Relaxed structures: P63/mmc Ti(0001) on C2/m CuAl(001)

16 cells of Ti(0001) on 5 of CuAl(001), with [2-1-10] along [1-50]; the film is strained by +1.8% and +0.1% in the plane and −0.5% along its normal. The learned potential PET-MAD placed the film on the substrate, for up to three pairs of terminations. DFT then relaxed up to 6 Å on each side of the interface, with the rest of the substrate held and the rest of the film rigid, and the same atoms of each slab alone.

The strained slab of P63/mmc Ti(0001) alone (Ti80), relaxed in r2SCAN+rVV10:
80
Lattice="-10.1554 -5.966 0 10.1554 -5.966 0 0 0 22.4" pbc="T T F"
Ti -2.193 -10.309 6.723
Ti -4.731 -8.814 6.72
Ti 0.346 -8.816 6.721
Ti -7.269 -7.324 6.725
Ti -2.191 -7.326 6.724
Ti 2.885 -7.322 6.722
Ti -9.809 -5.834 6.723
Ti -4.732 -5.835 6.723
Ti 0.346 -5.835 6.725
Ti 5.424 -5.832 6.723
Ti -7.27 -4.342 6.719
Ti -2.193 -4.34 6.719
Ti 2.884 -4.342 6.722
Ti 0.344 -2.85 6.721
Ti -4.731 -2.85 6.725
Ti -2.193 -1.36 6.723
Ti -0.46 -10.307 8.855
Ti -3 -8.816 8.855
Ti 2.08 -8.816 8.854
Ti -5.536 -7.326 8.858
Ti -0.459 -7.326 8.858
Ti 4.618 -7.323 8.856
Ti -8.075 -5.83 8.856
Ti -2.997 -5.83 8.854
Ti 2.08 -5.832 8.857
Ti 7.157 -5.834 8.857
Ti -5.539 -4.342 8.856
Ti -0.462 -4.341 8.855
Ti 4.618 -4.338 8.855
Ti -2.997 -2.851 8.857
Ti 2.077 -2.85 8.855
Ti -0.459 -1.357 8.856
Ti -2.192 -10.307 11.202
Ti -4.731 -8.816 11.202
Ti 0.347 -8.816 11.202
Ti -7.27 -7.324 11.202
Ti -2.192 -7.324 11.202
Ti 2.886 -7.324 11.202
Ti -9.809 -5.833 11.202
Ti -4.731 -5.833 11.202
Ti 0.347 -5.833 11.202
Ti 5.424 -5.833 11.202
Ti -7.27 -4.341 11.202
Ti -2.192 -4.341 11.202
Ti 2.886 -4.341 11.202
Ti -4.731 -2.85 11.202
Ti 0.347 -2.85 11.202
Ti -2.192 -1.358 11.202
Ti -0.46 -10.31 13.548
Ti -2.999 -8.818 13.548
Ti 2.079 -8.818 13.548
Ti -5.538 -7.327 13.548
Ti -0.46 -7.327 13.548
Ti 4.618 -7.327 13.548
Ti -8.076 -5.835 13.548
Ti -2.999 -5.835 13.548
Ti 2.079 -5.835 13.548
Ti 7.157 -5.835 13.548
Ti -5.538 -4.344 13.548
Ti -0.46 -4.344 13.548
Ti 4.618 -4.344 13.548
Ti -2.999 -2.852 13.548
Ti 2.079 -2.852 13.548
Ti -0.46 -1.361 13.548
Ti -2.186 -10.313 15.704
Ti -4.725 -8.822 15.704
Ti 0.353 -8.822 15.704
Ti -7.264 -7.33 15.704
Ti -2.186 -7.33 15.704
Ti 2.891 -7.33 15.704
Ti -9.803 -5.839 15.704
Ti -4.725 -5.839 15.704
Ti 0.353 -5.839 15.704
Ti 5.43 -5.839 15.704
Ti -7.264 -4.347 15.704
Ti -2.186 -4.348 15.704
Ti 2.891 -4.348 15.704
Ti -4.725 -2.856 15.704
Ti 0.353 -2.856 15.704
Ti -2.186 -1.364 15.704

The interface (Al75Cu75Ti80), relaxed in r2SCAN+rVV10:
230
Lattice="-10.1554 -5.966 0 10.1554 -5.966 0 0 0 40.32" pbc="T T F"
Cu -0.007 -11.642 7.162
Al -2.038 -10.246 7.155
Al 2.024 -10.246 7.155
Cu -6.101 -5.676 7.162
Cu -2.038 -5.676 7.162
Cu 2.024 -5.676 7.162
Cu 6.086 -5.676 7.162
Al -4.069 -4.28 7.155
Al -0.007 -4.28 7.155
Al 4.056 -4.28 7.155
Al -8.13 -7.05 7.301
Al -4.068 -7.05 7.301
Al -0.006 -7.05 7.301
Al 4.056 -7.05 7.301
Al 8.119 -7.05 7.301
Cu -4.067 -9.438 8.306
Cu -0.005 -9.438 8.306
Cu 4.058 -9.438 8.306
Cu -2.036 -3.472 8.306
Cu 2.026 -3.472 8.306
Cu -6.098 -7.894 8.352
Cu -2.036 -7.894 8.352
Cu 2.026 -7.894 8.352
Cu 6.088 -7.894 8.352
Cu -0.005 -1.928 8.352
Al 0 -11.746 9.648
Al -6.093 -5.78 9.648
Al -2.031 -5.78 9.648
Al 2.031 -5.78 9.648
Al 6.093 -5.78 9.648
Al -2.032 -9.724 9.893
Al 2.03 -9.724 9.893
Al -4.064 -3.759 9.893
Al -0.001 -3.759 9.893
Al 4.061 -3.759 9.893
Al -4.066 -7.752 10.139
Al -0.004 -7.752 10.139
Al 4.058 -7.752 10.139
Al -2.035 -1.786 10.139
Al 2.027 -1.786 10.139
Cu -0.001 -9.999 11.387
Cu -8.126 -5.642 11.354
Cu -4.064 -5.642 11.354
Cu -0.002 -5.642 11.354
Cu 4.061 -5.642 11.354
Cu 8.123 -5.642 11.354
Cu -6.095 -4.033 11.387
Cu -2.033 -4.033 11.387
Cu 2.03 -4.033 11.387
Cu 6.092 -4.033 11.387
Al -6.093 -6.36 12.643
Al -2.031 -6.36 12.643
Al 2.031 -6.361 12.643
Al 6.093 -6.361 12.643
Al 0 -0.394 12.643
Al -2.031 -9.248 12.695
Al 2.031 -9.248 12.695
Cu -4.062 -7.804 12.669
Cu 0 -7.804 12.669
Cu 4.062 -7.804 12.669
Al -4.062 -3.282 12.695
Al 0 -3.282 12.695
Al 4.062 -3.282 12.695
Cu -2.031 -1.838 12.669
Cu 2.031 -1.838 12.669
Cu -8.124 -5.617 13.947
Cu -4.062 -5.617 13.947
Cu 0 -5.617 13.947
Cu 4.062 -5.617 13.947
Cu 8.124 -5.617 13.947
Cu 0 -9.945 14.014
Cu -6.093 -3.979 14.014
Cu -2.031 -3.979 14.014
Cu 2.031 -3.979 14.014
Cu 6.093 -3.979 14.014
Al -4.062 -7.863 15.258
Al 0 -7.863 15.258
Al 4.062 -7.863 15.258
Al -2.031 -1.897 15.258
Al 2.031 -1.897 15.258
Al 0 -11.819 15.474
Al -6.093 -5.853 15.474
Al -2.031 -5.853 15.474
Al 2.031 -5.853 15.474
Al 6.093 -5.853 15.474
Al -2.031 -9.809 15.689
Al 2.031 -9.809 15.689
Al -4.062 -3.843 15.689
Al 0 -3.843 15.689
Al 4.062 -3.844 15.689
Cu -6.093 -7.728 16.933
Cu -2.031 -7.728 16.933
Cu 2.031 -7.728 16.933
Cu 6.093 -7.728 16.933
Cu 0 -1.762 16.933
Cu -8.124 -6.09 17.001
Cu -4.062 -6.09 17.001
Cu 0 -6.09 17.001
Cu 4.062 -6.09 17.001
Cu 8.124 -6.09 17.001
Cu 2.02 -9.879 18.221
Al -4.038 -8.426 18.239
Al 4.061 -8.448 18.247
Cu -4.05 -3.909 18.237
Cu 4.065 -3.905 18.226
Al 2.008 -2.473 18.234
Cu -2.021 -9.876 18.317
Al -0.01 -8.441 18.3
Al -6.094 -5.326 18.294
Al 2.025 -5.332 18.289
Al 6.101 -5.329 18.289
Cu -0.015 -3.911 18.311
Al -2.023 -2.474 18.294
Al -0.009 -11.332 18.35
Al -2.023 -5.368 18.352
Cu -6.099 -7.695 19.513
Cu 2.03 -7.719 19.544
Cu 6.097 -7.699 19.526
Cu -8.11 -6.105 19.535
Cu -4.082 -6.082 19.544
Cu 4.058 -6.073 19.539
Cu 0.027 -6.159 19.552
Cu 8.101 -6.152 19.57
Cu -1.992 -7.699 19.691
Cu -0.04 -1.735 19.668
Al 2.177 -9.954 20.744
Al 4.054 -3.951 20.785
Al -4.145 -3.939 20.78
Al -2.055 -10.107 20.934
Al -0.042 -4.16 20.921
Al -4.134 -7.97 21.041
Al 2.073 -2.029 21.043
Al 4.077 -7.882 21.085
Al 2.083 -5.872 21.173
Al 6.007 -5.895 21.188
Al -6.085 -5.946 21.293
Al -9.778 -5.915 21.447
Al -2.447 -5.905 21.462
Al -1.993 -1.305 21.731
Al -0.101 -7.208 21.757
Cu 0.025 -9.628 22.161
Cu -2.029 -3.713 22.305
Cu -2.163 -8.235 22.411
Cu 2.084 -8.15 22.375
Cu -6.081 -3.905 22.411
Cu 0.072 -2.283 22.375
Cu 6.003 -8.159 22.52
Cu -6.115 -8.004 22.536
Cu 2.256 -3.884 22.536
Cu 5.891 -3.884 22.472
Ti 4.039 -5.837 23.129
Ti 1.725 -10.249 24.008
Ti 9.304 -5.551 23.989
Ti 1.699 -1.292 24.015
Ti -3.882 -7.21 24.074
Ti 1.518 -6.442 24.101
Ti 6.541 -6.341 24.133
Ti -1.279 -5.72 24.054
Ti -3.825 -4.246 24.11
Ti -6.179 -5.728 24.303
Ti -0.563 -8.405 24.366
Ti 3.939 -8.355 24.35
Ti -1.624 -2.277 24.392
Ti 0.772 -3.887 24.509
Ti -3.169 -9.676 24.625
Ti 4.144 -3.417 24.568
Ti 0.78 -11.456 26.328
Ti 5.943 -8.356 26.349
Ti 3.203 -6.731 26.325
Ti -7.017 -7.094 26.419
Ti -2.032 -7.069 26.363
Ti -1.88 -4.061 26.407
Ti -1.585 -9.949 26.517
Ti 0.989 -8.464 26.47
Ti 8.143 -6.676 26.474
Ti 0.452 -5.66 26.499
Ti -4.401 -5.492 26.461
Ti 5.569 -5.345 26.482
Ti -6.866 -4.038 26.477
Ti 0.49 -2.301 26.484
Ti -4.481 -8.358 26.571
Ti 2.932 -4.04 26.665
Ti 1.441 -9.912 28.752
Ti -1.098 -8.42 28.752
Ti 3.98 -8.42 28.752
Ti -3.637 -6.928 28.752
Ti 1.441 -6.928 28.752
Ti 6.519 -6.928 28.752
Ti -6.176 -5.437 28.752
Ti -1.098 -5.437 28.752
Ti 3.98 -5.437 28.752
Ti 9.058 -5.437 28.752
Ti -3.637 -3.945 28.752
Ti 1.441 -3.946 28.752
Ti 6.519 -3.946 28.752
Ti -1.098 -2.454 28.752
Ti 3.98 -2.454 28.752
Ti 1.441 -0.963 28.752
Ti 0.634 -11.405 31.097
Ti -1.905 -9.914 31.097
Ti 3.173 -9.914 31.097
Ti -4.443 -8.422 31.097
Ti 0.634 -8.422 31.097
Ti 5.712 -8.422 31.097
Ti -6.982 -6.931 31.097
Ti -1.905 -6.931 31.097
Ti 3.173 -6.931 31.097
Ti 8.251 -6.931 31.097
Ti -4.443 -5.439 31.097
Ti 0.634 -5.439 31.097
Ti 5.712 -5.439 31.097
Ti -1.905 -3.948 31.097
Ti 3.173 -3.948 31.097
Ti 0.634 -2.456 31.097
Ti 1.447 -9.918 33.253
Ti -1.092 -8.426 33.253
Ti 3.986 -8.426 33.253
Ti -3.631 -6.934 33.253
Ti 1.447 -6.934 33.253
Ti 6.525 -6.934 33.253
Ti -6.17 -5.443 33.253
Ti -1.092 -5.443 33.253
Ti 3.986 -5.443 33.253
Ti 9.063 -5.443 33.253
Ti -3.631 -3.951 33.253
Ti 1.447 -3.951 33.253
Ti 6.524 -3.951 33.253
Ti -1.092 -2.46 33.253
Ti 3.986 -2.46 33.253
Ti 1.447 -0.968 33.253

The interface (Al75Cu75Ti80), relaxed in r2SCAN+rVV10:
230
Lattice="-10.1554 -5.966 0 10.1554 -5.966 0 0 0 40.32" pbc="T T F"
Al -0.003 -11.887 7.112
Al -2.037 -9.642 7.121
Al 2.025 -9.642 7.121
Al -6.096 -5.921 7.112
Al -2.034 -5.921 7.112
Al 2.028 -5.921 7.112
Al 6.091 -5.921 7.112
Al -4.068 -3.676 7.121
Al -0.006 -3.676 7.121
Al 4.056 -3.676 7.121
Al -4.069 -7.795 7.476
Al -0.007 -7.795 7.476
Al 4.056 -7.795 7.476
Al -2.038 -1.829 7.476
Al 2.025 -1.829 7.476
Cu -0.003 -9.969 8.712
Cu -8.126 -5.612 8.676
Cu -4.064 -5.612 8.676
Cu -0.002 -5.612 8.676
Cu 4.061 -5.612 8.676
Cu 8.123 -5.612 8.676
Cu -6.096 -4.003 8.712
Cu -2.034 -4.003 8.712
Cu 2.028 -4.003 8.712
Cu 6.09 -4.003 8.712
Al -2.033 -9.224 10.022
Al 2.029 -9.224 10.022
Al -6.095 -6.348 9.986
Al -2.033 -6.348 9.986
Al 2.03 -6.348 9.986
Al 6.092 -6.348 9.986
Al -4.064 -3.258 10.022
Al -0.002 -3.258 10.022
Al 4.06 -3.258 10.022
Al -0.002 -0.382 9.986
Cu -4.066 -7.782 10.053
Cu -0.004 -7.782 10.053
Cu 4.058 -7.782 10.053
Cu -2.035 -1.816 10.053
Cu 2.027 -1.816 10.053
Cu -0.002 -9.953 11.335
Cu -8.126 -5.6 11.312
Cu -4.064 -5.6 11.312
Cu -0.002 -5.6 11.312
Cu 4.06 -5.6 11.312
Cu 8.123 -5.6 11.312
Cu -6.095 -3.987 11.335
Cu -2.033 -3.987 11.335
Cu 2.029 -3.987 11.335
Cu 6.091 -3.987 11.335
Al -4.062 -7.863 12.583
Al 0 -7.863 12.583
Al 4.062 -7.863 12.583
Al -2.031 -1.897 12.583
Al 2.031 -1.897 12.583
Al 0 -11.819 12.798
Al -6.093 -5.853 12.798
Al -2.031 -5.853 12.798
Al 2.031 -5.853 12.798
Al 6.093 -5.853 12.798
Al -2.031 -9.809 13.014
Al 2.031 -9.809 13.014
Al -4.062 -3.843 13.014
Al 0 -3.843 13.014
Al 4.062 -3.844 13.014
Cu -6.093 -7.728 14.258
Cu -2.031 -7.728 14.258
Cu 2.031 -7.728 14.258
Cu 6.093 -7.728 14.258
Cu -8.124 -6.09 14.325
Cu -4.062 -6.09 14.325
Cu 0 -6.09 14.325
Cu 4.062 -6.09 14.325
Cu 8.124 -6.09 14.325
Cu 0 -1.762 14.258
Al 0 -11.312 15.629
Cu -2.031 -9.868 15.603
Cu 2.031 -9.868 15.603
Al -4.062 -8.424 15.577
Al 0 -8.424 15.577
Al 4.062 -8.424 15.577
Al -6.093 -5.346 15.629
Al -2.031 -5.346 15.629
Al 2.031 -5.346 15.629
Al 6.093 -5.346 15.629
Cu -4.062 -3.902 15.603
Cu 0 -3.902 15.603
Cu 4.062 -3.902 15.603
Al -2.031 -2.458 15.577
Al 2.031 -2.458 15.577
Cu -6.093 -7.68 16.881
Cu -2.031 -7.68 16.881
Cu 2.031 -7.68 16.881
Cu 6.093 -7.68 16.881
Cu -8.124 -6.043 16.949
Cu -4.062 -6.043 16.949
Cu 0 -6.043 16.949
Cu 4.062 -6.043 16.949
Cu 8.124 -6.043 16.949
Cu 0 -1.714 16.881
Al -2.049 -9.957 18.204
Al 1.991 -9.914 18.156
Al 0.015 -3.996 18.207
Al 4.065 -4.014 18.214
Al -4.02 -3.95 18.152
Al 4.059 -7.963 18.33
Al -4.071 -7.934 18.418
Al -0.018 -7.896 18.421
Al 2.041 -1.968 18.42
Al -2.014 -1.933 18.419
Al -6.093 -5.842 18.513
Al 0.009 -11.876 18.628
Al -2.044 -5.914 18.642
Al 2.044 -5.936 18.679
Al 6.081 -5.938 18.676
Cu -0.077 -9.801 19.849
Cu -6.095 -8.258 19.894
Cu -2.026 -8.155 19.892
Cu 1.967 -8.136 19.88
Cu 6.149 -8.137 19.868
Cu 1.967 -3.88 19.904
Cu 6.147 -3.88 19.89
Cu -6.099 -3.761 19.898
Cu -1.943 -3.834 19.862
Cu -0.002 -2.183 19.873
Al 4.055 -7.232 20.947
Cu -6.095 -6.057 20.901
Al 2.025 -10.593 21.041
Al -4.059 -4.623 21.021
Al -4.057 -7.325 21.239
Cu -2.027 -5.986 21.25
Al 2.025 -1.362 21.248
Cu -0.013 -0.02 21.226
Al 4.062 -4.533 21.328
Al 0.057 -7.41 21.423
Al -2.097 -1.443 21.401
Al -2.027 -10.566 21.526
Cu 2.049 -6.011 21.65
Cu 6.076 -6.01 21.622
Al -0.016 -4.609 21.593
Cu 0.13 -9.686 22.316
Cu 2.453 -8.477 22.274
Cu 5.656 -8.475 22.253
Cu -2.199 -3.705 22.334
Cu 2.128 -3.567 22.332
Cu 6.004 -3.567 22.315
Cu -0.007 -2.251 22.337
Cu -2.043 -8.224 22.37
Cu -6.089 -8 22.404
Cu -6.09 -4.315 22.432
Ti 4.072 -6.339 23.797
Ti -1.2 -6.157 23.936
Ti 9.31 -6.183 23.938
Ti 1.65 -10.593 24.14
Ti -3.729 -4.704 24.119
Ti -6.144 -6.184 24.176
Ti 6.767 -7.756 24.265
Ti -3.768 -7.733 24.257
Ti 1.307 -7.693 24.255
Ti 1.415 -4.868 24.276
Ti 6.657 -4.872 24.269
Ti 1.648 -1.832 24.269
Ti -1.085 -9.259 24.447
Ti 4.074 -3.489 24.378
Ti -0.899 -3.284 24.433
Ti 4.076 -9.025 24.485
Ti 5.631 -6.314 26.346
Ti -9.438 -6.208 26.344
Ti -1.879 -7.664 26.438
Ti -4.417 -6.179 26.443
Ti 0.519 -6.248 26.428
Ti 3.208 -4.884 26.446
Ti -1.907 -4.808 26.411
Ti -1.756 -1.657 26.446
Ti -4.275 -9.287 26.499
Ti 0.802 -9.279 26.493
Ti -6.812 -7.714 26.467
Ti 3.129 -7.611 26.455
Ti 8.319 -4.905 26.472
Ti -6.919 -4.819 26.488
Ti -4.248 -3.259 26.509
Ti 0.835 -3.271 26.533
Ti 1.516 -10.73 28.755
Ti -1.023 -9.239 28.755
Ti 4.055 -9.239 28.755
Ti -3.562 -7.747 28.755
Ti 1.516 -7.747 28.755
Ti 6.594 -7.747 28.755
Ti -6.1 -6.256 28.755
Ti -1.023 -6.256 28.755
Ti 4.055 -6.256 28.755
Ti 9.133 -6.256 28.755
Ti -3.562 -4.764 28.755
Ti 1.516 -4.764 28.755
Ti 6.594 -4.764 28.755
Ti -1.023 -3.273 28.755
Ti 4.055 -3.273 28.755
Ti 1.516 -1.781 28.755
Ti -1.829 -10.733 31.1
Ti -4.368 -9.241 31.1
Ti 0.71 -9.241 31.1
Ti -6.907 -7.75 31.1
Ti -1.829 -7.75 31.1
Ti 3.248 -7.75 31.1
Ti -9.446 -6.258 31.1
Ti -4.368 -6.258 31.1
Ti 0.71 -6.258 31.1
Ti 5.787 -6.258 31.1
Ti -6.907 -4.767 31.1
Ti -1.829 -4.767 31.1
Ti 3.248 -4.767 31.1
Ti -4.368 -3.275 31.1
Ti 0.71 -3.275 31.1
Ti -1.829 -1.784 31.1
Ti 1.522 -10.736 33.256
Ti -1.017 -9.245 33.256
Ti 4.061 -9.245 33.256
Ti -3.556 -7.753 33.256
Ti 1.522 -7.753 33.256
Ti 6.6 -7.753 33.256
Ti -6.095 -6.262 33.256
Ti -1.017 -6.262 33.256
Ti 4.061 -6.262 33.256
Ti 9.139 -6.262 33.256
Ti -3.556 -4.77 33.256
Ti 1.522 -4.771 33.256
Ti 6.6 -4.771 33.256
Ti -1.017 -3.279 33.256
Ti 4.061 -3.279 33.256
Ti 1.522 -1.788 33.256
